Trigonal Hg4Bi7Sb from first principles

This crystal was built from HgSb2 (P-3m1; itself a constructed crystal) by replacing 87.5% of the Sb by Bi in an ordered pattern.

How was it computed?
Our DFT code relaxed the cell in r2SCAN, with our DFT code's soft PAW datasets, plane waves to 500 eV, Gaussian smearing of 0.1 eV. A copy was also relaxed with PBEsol (our DFT code) and mBEEF (VASP).

Computing times, on virtual CPUs of a shared AMD EPYC server
Method | k-points | One run
r2SCAN (our DFT code) | 6×4×4 | 1.8 min on 1 CPU
PBEsol (our DFT code) | 6×4×4 | 70 s on 1 CPU
mBEEF (VASP) | 6×4×4 | not given
One run is the wall time to compute the 12-atom cell from scratch, at fixed geometry with those k-points, plus any analysis of its bands, orbitals and charges, which differs between methods.

mBEEF is a meta-GGA that was fitted to molecules, solids and adsorption together. The density of states is a broadened average over interpolated bands, and can be 20% or more from the value at the Fermi level itself.

Where are the atoms?
The crystal is trigonal (P3m1). Its primitive cell in extended XYZ format, in Å:
12
Lattice="0 0 -5.7187 4.4932 -7.7825 0 -4.4932 -7.7825 0" pbc="T T T"
Bi 0 -12.933 -3.66
Bi 2.214 -9.098 -3.66
Bi -2.214 -9.098 -3.66
Bi 0 -5.188 -3.739
Bi -2.211 -6.465 -2.012
Bi 0 -2.635 -2.012
Bi 2.211 -6.465 -2.012
Sb 0 -10.377 -2.056
Hg 0 0 -5.686
Hg 2.17 -11.629 -0.033
Hg -2.17 -11.629 -0.033
Hg 0 -7.871 -0.033

What does the calculation predict?
Method | Formation energy (eV/atom) | Volume per atom (Å³) | Bulk modulus (GPa) | Density of states within 0.4 eV of E_F (states/eV per atom)
r2SCAN | 0.053 | 33.33 | n/a | 0.27
PBEsol | 0.038 | 30.20 | 36 | 0.40
mBEEF | 0.033 | 31.86 | n/a | 0.33

It has no band gap in r2SCAN, and the states at the Fermi level are mainly Bi p. The machine-learned potential MACE-MPA-0 has no result, as it relaxes the crystal to another structure.

What is known of its stability?
At 0 K, r2SCAN finds no imaginary vibration at the zone centre. In r2SCAN it is unstable against its elements.